Relaxed structures from a DFT study of one impact of a neutral 25 eV Ar atom on initially bare Si(100), with buckled dimers (p(2×2)), after adding 10.2 Cl per nm²; incident along the normal, on a line that passes 1.55 Å from Cl 0.7 Å below the top and 1.81 Å from Cl 1.9 Å below the top

They can include metastable forms, forms that only their symmetry keeps from distorting, and reference structures, such as a clean host or a free molecule. Many lattices were held, and may come from another functional. Learned potentials proposed many of the starting structures, and made any amorphous part.

A slab (24 Cl, 32 H and 144 Si atoms), relaxed in r2SCAN with the first 64 atoms held:
200
Lattice="10.8715 10.8715 0 -10.8715 10.8715 0 0 0 29.7" pbc="T T F"
H -1.903 3.509 2
H 3.515 3.532 2.007
H -0.791 4.621 2
H 4.622 4.638 2.007
H -4.622 6.233 2.007
H 0.791 6.251 2
H -3.515 7.339 2.007
H 1.903 7.362 2
H -7.338 8.945 2
H 3.533 8.945 2
H -1.92 8.968 2.007
H 8.951 8.968 2.007
H -6.227 10.056 2
H -0.814 10.074 2.007
H 4.644 10.056 2
H 10.057 10.074 2.007
H -10.057 11.669 2.007
H -4.644 11.687 2
H 0.814 11.669 2.007
H 6.227 11.687 2
H -8.951 12.775 2.007
H -3.533 12.798 2
H 1.92 12.775 2.007
H 7.338 12.798 2
H -1.903 14.381 2
H 3.515 14.404 2.007
H -0.791 15.492 2
H 4.621 15.51 2.007
H -4.622 17.105 2.007
H 0.791 17.123 2
H -3.515 18.211 2.007
H 1.903 18.234 2
Si 0 0 2.928
Si -2.718 2.718 2.928
Si 2.718 2.718 2.928
Si -5.436 5.436 2.928
Si 0 5.436 2.928
Si 5.436 5.436 2.928
Si -8.154 8.154 2.928
Si -2.718 8.154 2.928
Si 2.718 8.154 2.928
Si 8.154 8.154 2.928
Si -5.436 10.872 2.928
Si 0 10.872 2.928
Si 5.436 10.872 2.928
Si -2.718 13.589 2.928
Si 2.718 13.589 2.928
Si 0 16.307 2.928
Si -1.359 1.359 4.287
Si -4.077 4.077 4.287
Si 1.359 4.077 4.287
Si -6.795 6.795 4.287
Si -1.359 6.795 4.287
Si 4.077 6.795 4.287
Si -9.513 9.513 4.287
Si -4.077 9.513 4.287
Si 1.359 9.513 4.287
Si 6.795 9.513 4.287
Si -6.795 12.231 4.287
Si -1.359 12.231 4.287
Si 4.077 12.231 4.287
Si -4.077 14.948 4.287
Si 1.359 14.948 4.287
Si -1.359 17.666 4.287
Si 0.007 2.724 5.644
Si -2.719 5.436 5.634
Si -5.44 8.162 5.645
Si -0.003 8.156 5.636
Si 5.431 8.162 5.645
Si -8.16 10.883 5.631
Si -2.72 10.864 5.648
Si 2.712 10.883 5.631
Si 8.151 10.864 5.648
Si -5.435 13.582 5.641
Si 0.007 13.595 5.644
Si 5.436 13.582 5.641
Si -2.719 16.308 5.634
Si -0.004 19.028 5.636
Si 2.711 5.439 5.66
Si 2.711 16.31 5.66
Si -1.346 4.099 6.988
Si -4.091 6.774 6.989
Si 1.353 6.832 7.01
Si -1.354 9.505 7.006
Si -6.789 9.555 6.986
Si 4.082 9.555 6.986
Si -9.506 12.231 7.003
Si -4.095 12.209 7.003
Si 1.366 12.231 7.003
Si 6.777 12.209 7.003
Si -6.804 14.921 7.006
Si 4.067 14.921 7.006
Si -1.346 14.97 6.988
Si -4.091 17.646 6.989
Si 1.353 17.703 7.01
Si -1.354 20.377 7.006
Si -2.71 2.71 8.295
Si 5.411 5.42 8.349
Si -2.729 8.131 8.337
Si -8.16 8.238 8.331
Si 2.712 8.238 8.331
Si -2.71 13.581 8.295
Si 5.411 16.292 8.349
Si -2.729 19.003 8.337
Si -0.005 5.471 8.369
Si -10.862 10.875 8.359
Si -5.465 10.883 8.412
Si 0.01 10.875 8.359
Si 5.406 10.883 8.412
Si -8.135 13.547 8.396
Si 2.736 13.547 8.396
Si -0.005 16.343 8.369
Si -6.833 6.849 9.639
Si 4.038 6.849 9.639
Si -1.364 1.373 9.671
Si 1.374 4.085 9.674
Si -1.378 6.824 9.746
Si -4.098 9.464 9.692
Si 6.774 9.464 9.692
Si -1.364 12.244 9.671
Si -4.084 14.884 9.652
Si 6.787 14.884 9.652
Si 1.374 14.957 9.674
Si -1.378 17.695 9.746
Si -9.459 9.603 9.764
Si 1.413 9.603 9.764
Si -6.8 12.22 9.872
Si 4.071 12.22 9.872
Si -0.001 2.748 11.004
Si -2.769 5.38 11.004
Si 2.721 5.475 11
Si 0.031 8.224 11.039
Si -2.762 10.864 10.975
Si 8.11 10.864 10.975
Si -0.001 13.619 11.004
Si -2.769 16.252 11.004
Si 2.721 16.347 11
Si 0.031 19.096 11.039
Si -5.46 8.119 11.068
Si 5.411 8.119 11.068
Si -5.386 13.602 11.173
Si 5.486 13.602 11.173
Si -8.165 10.903 11.333
Si 2.707 10.903 11.333
Si -4.569 6.249 12.181
Si -4.569 17.12 12.181
Si -1.478 3.988 12.346
Si 4.566 4.633 12.255
Si -1.22 9.735 12.303
Si 9.652 9.735 12.303
Si -1.478 14.859 12.346
Si 4.566 15.504 12.255
Si 1.247 6.741 12.376
Si 1.247 17.612 12.376
Si -4.082 12.108 12.471
Si 6.79 12.108 12.471
Si 1.387 1.682 12.597
Si -6.833 9.268 12.581
Si 4.039 9.268 12.581
Si 1.387 12.554 12.597
Si 0.063 5.139 13.613
Cl -2.187 8.475 13.614
Si -2.293 13.078 13.647
Si 8.579 13.078 13.647
Si 0.063 16.011 13.613
Cl -2.187 19.347 13.614
Si -0.451 0.648 13.659
Si -0.451 11.52 13.659
Si 2.913 7.478 13.82
Si -5.501 10.759 13.83
Si 5.371 10.759 13.83
Si 2.913 18.35 13.82
Si 1.77 3.601 14.121
Si 1.77 14.472 14.121
Cl -4.175 6.299 14.226
Cl -4.175 17.17 14.226
Si 3.628 5.141 14.336
Si 3.628 16.013 14.336
Cl -6.827 12.095 14.695
Cl 4.044 12.095 14.695
Cl -0.6 5.916 15.404
Cl -4.529 9.942 15.434
Cl 6.343 9.942 15.434
Cl -0.6 16.787 15.404
Cl 2.326 8.403 15.569
Cl -0.285 10.734 15.553
Cl 10.586 10.734 15.553
Cl -2.766 13.632 15.571
Cl 8.105 13.632 15.571
Cl 2.326 19.274 15.569
Cl 1.325 2.811 15.983
Cl 1.326 13.682 15.983
Si 4.234 5.152 16.646
Si 4.234 16.023 16.646
Cl -5.356 6.636 17.215
Cl 5.516 6.636 17.215
Cl -5.862 14.254 17.286
Cl 5.01 14.254 17.286
Cl 2.511 5.513 17.679
Cl 2.511 16.384 17.679

A slab after an impact (24 Cl, 32 H and 144 Si atoms), relaxed in r2SCAN with the first 64 atoms held:
200
Lattice="10.8715 10.8715 0 -10.8715 10.8715 0 0 0 29.7" pbc="T T F"
H -1.903 3.509 2
H 3.515 3.532 2.007
H -0.791 4.621 2
H 4.622 4.638 2.007
H -4.622 6.233 2.007
H 0.791 6.251 2
H -3.515 7.339 2.007
H 1.903 7.362 2
H -7.338 8.945 2
H 3.533 8.945 2
H -1.92 8.968 2.007
H 8.951 8.968 2.007
H -6.227 10.056 2
H -0.814 10.074 2.007
H 4.644 10.056 2
H 10.057 10.074 2.007
H -10.057 11.669 2.007
H -4.644 11.687 2
H 0.814 11.669 2.007
H 6.227 11.687 2
H -8.951 12.775 2.007
H -3.533 12.798 2
H 1.92 12.775 2.007
H 7.338 12.798 2
H -1.903 14.381 2
H 3.515 14.404 2.007
H -0.791 15.492 2
H 4.621 15.51 2.007
H -4.622 17.105 2.007
H 0.791 17.123 2
H -3.515 18.211 2.007
H 1.903 18.234 2
Si 0 0 2.928
Si -2.718 2.718 2.928
Si 2.718 2.718 2.928
Si -5.436 5.436 2.928
Si 0 5.436 2.928
Si 5.436 5.436 2.928
Si -8.154 8.154 2.928
Si -2.718 8.154 2.928
Si 2.718 8.154 2.928
Si 8.154 8.154 2.928
Si -5.436 10.872 2.928
Si 0 10.872 2.928
Si 5.436 10.872 2.928
Si -2.718 13.589 2.928
Si 2.718 13.589 2.928
Si 0 16.307 2.928
Si -1.359 1.359 4.287
Si -4.077 4.077 4.287
Si 1.359 4.077 4.287
Si -6.795 6.795 4.287
Si -1.359 6.795 4.287
Si 4.077 6.795 4.287
Si -9.513 9.513 4.287
Si -4.077 9.513 4.287
Si 1.359 9.513 4.287
Si 6.795 9.513 4.287
Si -6.795 12.231 4.287
Si -1.359 12.231 4.287
Si 4.077 12.231 4.287
Si -4.077 14.948 4.287
Si 1.359 14.948 4.287
Si -1.359 17.666 4.287
Si 0.014 2.716 5.643
Si -2.71 5.425 5.628
Si -5.435 8.158 5.636
Si -0.009 8.155 5.622
Si 8.168 10.847 5.645
Si -8.161 10.885 5.625
Si -2.719 10.869 5.648
Si 2.711 10.887 5.623
Si -5.435 13.584 5.635
Si 0.002 13.597 5.647
Si 5.447 13.573 5.632
Si -2.725 16.32 5.624
Si 0.002 19.022 5.63
Si 2.716 5.434 5.656
Si 5.418 8.167 5.654
Si 2.715 16.303 5.655
Si -1.345 4.078 6.987
Si -4.084 6.764 6.967
Si 1.335 6.82 6.986
Si 6.779 6.78 6.986
Si -1.349 9.503 6.992
Si -6.78 9.558 6.963
Si 4.045 9.552 6.999
Si -9.499 12.227 7.01
Si -4.081 12.236 7
Si 1.368 12.225 6.997
Si 6.788 12.191 6.981
Si -6.795 14.918 7.004
Si 4.069 14.901 6.987
Si -1.343 14.999 6.974
Si 1.358 17.699 7.001
Si -1.335 20.361 7.013
Si 5.407 5.433 8.345
Si -2.717 8.116 8.307
Si -8.131 8.225 8.305
Si 2.626 8.245 8.339
Si 0.006 10.875 8.348
Si 8.191 13.525 8.287
Si -2.72 13.649 8.286
Si 5.434 16.256 8.309
Si -2.712 18.985 8.338
Si 0.006 5.449 8.353
Si -10.826 10.848 8.372
Si -5.458 10.894 8.377
Si 5.409 10.883 8.383
Si -8.122 13.543 8.395
Si 2.74 13.536 8.387
Si 0.004 16.348 8.371
Si -6.805 6.812 9.582
Si 3.986 6.854 9.579
Si -4.081 9.472 9.629
Si 6.777 9.463 9.648
Si -1.329 12.316 9.596
Si 6.799 14.831 9.607
Si 1.389 4.08 9.672
Si -1.386 6.79 9.719
Si 9.534 12.192 9.693
Si -4.065 14.95 9.695
Si 1.392 14.959 9.661
Si -9.395 9.583 9.77
Si 1.316 9.588 9.837
Si -1.366 17.684 9.772
Si -6.766 12.224 9.862
Si 4.062 12.185 9.851
Si -2.767 10.963 10.826
Si -2.734 5.305 10.945
Si 5.374 8.119 10.949
Si 0.05 2.707 11.003
Si 2.716 5.497 10.989
Si -5.408 8.068 10.974
Si 8.119 10.801 10.993
Si 0.027 13.628 10.996
Si 2.754 16.342 10.975
Si 0.086 19.08 11.024
Si -0.106 8.176 11.142
Si 5.493 13.57 11.132
Si -2.738 16.276 11.122
Si -5.389 13.638 11.164
Si -8.077 10.882 11.35
Si 2.718 10.86 11.331
Si -4.518 6.203 12.099
Si 4.572 4.658 12.245
Si 6.259 6.335 12.16
Si -1.323 9.886 12.246
Si 4.603 15.482 12.211
Si -1.442 3.945 12.327
Si -1.172 20.556 12.311
Si 1.24 6.738 12.4
Si 6.799 12.095 12.438
Si -3.968 12.212 12.406
Si -1.428 14.821 12.405
Si 1.303 17.604 12.375
Si -6.715 9.186 12.548
Si 1.434 1.639 12.617
Si 4.071 9.22 12.557
Si 1.403 12.509 12.552
Si -4.968 10.432 13.547
Si 0.099 5.094 13.596
Si -0.469 11.571 13.645
Si 8.595 13.048 13.622
Si 0.14 15.982 13.616
Si -0.429 0.621 13.651
Cl -2.966 9.2 13.689
Cl -1.914 19.218 13.688
Si 2.944 7.442 13.825
Si 5.41 10.736 13.797
Si 2.996 18.305 13.814
Si -2.364 13.197 13.852
Si 1.815 3.56 14.147
Cl -4.001 6.299 14.114
Cl 6.284 7.017 14.126
Si 1.831 14.416 14.091
Si 3.652 5.113 14.325
Cl -4.068 14.732 14.258
Si 3.695 15.955 14.308
Cl 4.022 11.995 14.674
Cl -0.579 5.967 15.343
Cl -0.017 10.468 15.342
Cl 6.54 10.092 15.379
Cl -0.514 16.686 15.441
Cl -2.733 2.769 15.54
Cl -5.254 10.708 15.542
Cl 2.411 19.273 15.541
Cl 2.567 8.33 15.646
Cl 10.608 10.737 15.558
Cl -2.213 13.014 15.933
Cl 1.333 2.8 16.01
Cl 1.409 13.62 15.954
Si 4.375 4.889 16.589
Si 4.354 15.92 16.595
Cl -6.093 13.812 17.028
Cl -5.13 6.444 17.148
Cl 5.949 6.016 17.225
Cl 5.007 14.103 17.23
Cl 2.663 16.389 17.635
Cl 2.777 5.468 17.729
